Relaxed surfaces of LaI3 (Cmcm)

Miller indices refer to the conventional cell with roughly a = 4.4 Å, b = 14.1 Å, c = 10.1 Å. A slab's termination, or an adsorbate's site, needn't be the most stable one. Unless it was free, the lattice is the bulk crystal's, which may come from another functional.

A (010) slab (12 I and 4 La atoms), relaxed in r2SCAN+rVV10:
16
Lattice="4.4306 0 0 0 10.072 0 0 0 27.4346" pbc="T T F"
I 0 7.554 7.805
I 2.215 0.66 8.714
I 2.215 4.376 8.714
La 2.215 7.554 10.096
La 0 2.518 10.322
I 0 5.685 11.689
I 0 9.423 11.689
I 2.215 2.518 12.618
I 2.215 7.554 14.816
I 0 0.649 15.746
I 0 4.387 15.746
La 0 7.554 17.113
La 2.215 2.518 17.339
I 2.215 5.696 18.72
I 2.215 9.412 18.72
I 0 2.518 19.63

A (041) slab (24 I and 8 La atoms), relaxed in r2SCAN+rVV10:
32
Lattice="4.4306 0 0 2.2153 21.3263 0 0 0 31.7412" pbc="T T F"
I 4.431 0.553 7.967
I 4.431 18.993 9.769
La 2.215 1.082 10.23
I 4.431 3.386 10.748
I 4.431 15.43 10.899
I 2.215 12.089 11.05
La 2.215 17.692 11.866
I 2.215 21.103 12.266
I 4.431 9.362 12.978
La 4.431 12.828 13.215
I 2.215 15.103 14.13
I 4.431 18.372 14.06
I 4.431 5.868 14.248
I 2.215 2.576 14.446
La 2.215 8.156 15.125
I 2.215 11.588 15.334
I 2.215 21.234 16.407
La 4.431 3.339 16.616
I 4.431 8.919 17.295
I 2.215 5.627 17.493
I 2.215 17.718 17.612
I 4.431 14.45 17.681
La 4.431 19.994 18.526
I 2.215 2.133 18.763
I 2.215 11.718 19.475
La 2.215 15.129 19.876
I 2.215 20.732 20.691
I 4.431 17.392 20.842
I 2.215 8.109 20.993
La 4.431 10.413 21.511
I 4.431 13.828 21.972
I 2.215 10.942 23.774

A (021) slab (18 I and 6 La atoms), relaxed in r2SCAN+rVV10:
24
Lattice="4.4306 0 0 2.2153 12.2668 0 0 0 33.9482" pbc="T T F"
I 4.431 2.842 7.869
I 4.431 6.318 9.78
La 2.215 3.96 9.902
I 2.215 0.54 10.384
I 4.431 3.25 12.212
I 4.431 9.691 12.463
La 2.215 12.13 12.754
I 2.215 6.541 13.528
I 2.215 1.12 14.681
La 4.431 7.848 15.421
I 2.215 10.276 15.658
I 4.431 4.479 16.15
I 2.215 7.236 17.798
I 4.431 1.439 18.29
La 2.215 3.867 18.527
I 4.431 10.595 19.268
I 4.431 5.173 20.42
La 2.215 11.852 21.194
I 2.215 2.024 21.485
I 2.215 8.464 21.736
I 4.431 11.175 23.564
La 4.431 7.754 24.046
I 2.215 5.396 24.169
I 2.215 8.873 26.079

A (011) slab (18 I and 6 La atoms), relaxed in r2SCAN+rVV10:
24
Lattice="4.4306 0 0 0 17.25 0 0 0 30.7035" pbc="T T F"
I 0 5.394 7.813
I 0 9.314 8.415
La 2.215 7.149 9.336
I 2.215 4.121 10.968
I 0 7.278 11.754
I 2.215 10.989 11.784
I 2.215 14.898 12.439
La 0 4.277 13.425
La 0 12.727 13.352
I 2.215 1.87 13.925
I 2.215 6.091 14.843
I 0 9.7 14.931
I 2.215 12.842 15.772
I 0 16.451 15.86
I 0 3.422 16.778
La 2.215 1.015 17.278
La 2.215 9.814 17.351
I 0 7.644 18.265
I 0 11.553 18.919
I 2.215 15.263 18.949
I 0 1.171 19.736
La 0 15.393 21.367
I 2.215 13.228 22.289
I 2.215 17.148 22.891

A (023) slab (24 I and 8 La atoms), relaxed in r2SCAN+rVV10:
32
Lattice="4.4306 0 0 2.2153 23.2961 0 0 0 31.3488" pbc="T T F"
I 4.431 10.547 7.735
I 4.431 6.577 7.799
La 2.215 8.565 9.006
I 2.215 16.685 10.694
I 2.215 12.729 10.756
I 2.215 5.842 11.111
I 4.431 9.091 11.37
La 4.431 14.725 11.986
La 4.431 6.409 13.509
I 4.431 22.928 13.641
I 4.431 18.956 13.668
I 4.431 12.029 14.076
I 2.215 15.284 14.35
I 2.215 4.113 14.393
I 2.215 8.434 14.612
La 2.215 20.944 14.915
La 2.215 12.584 16.434
I 4.431 1.799 16.737
I 4.431 6.119 16.956
I 2.215 18.245 16.999
I 4.431 21.5 17.273
I 4.431 10.601 17.708
I 4.431 14.572 17.681
La 2.215 3.823 17.84
La 4.431 18.804 19.362
I 2.215 1.141 19.979
I 4.431 4.39 20.238
I 2.215 20.8 20.593
I 2.215 16.843 20.654
La 4.431 1.668 22.343
I 2.215 3.655 23.55
I 4.431 22.982 23.614

A (001) slab (12 I and 4 La atoms), relaxed in r2SCAN+rVV10:
16
Lattice="4.4306 0 0 2.2153 7.0021 0 0 0 34.4842" pbc="T T F"
I 4.431 2.294 7.717
I 4.431 5.833 9.531
La 2.215 3.492 9.741
I 4.431 1.926 11.592
I 2.215 4.952 12.828
La 4.431 3.374 14.718
I 2.215 1.077 14.766
I 2.215 4.972 16.569
I 4.431 2.03 17.916
I 4.431 5.925 19.719
La 2.215 3.628 19.766
I 4.431 2.05 21.656
I 2.215 5.076 22.892
La 4.431 3.51 24.743
I 2.215 1.169 24.954
I 2.215 4.708 26.767
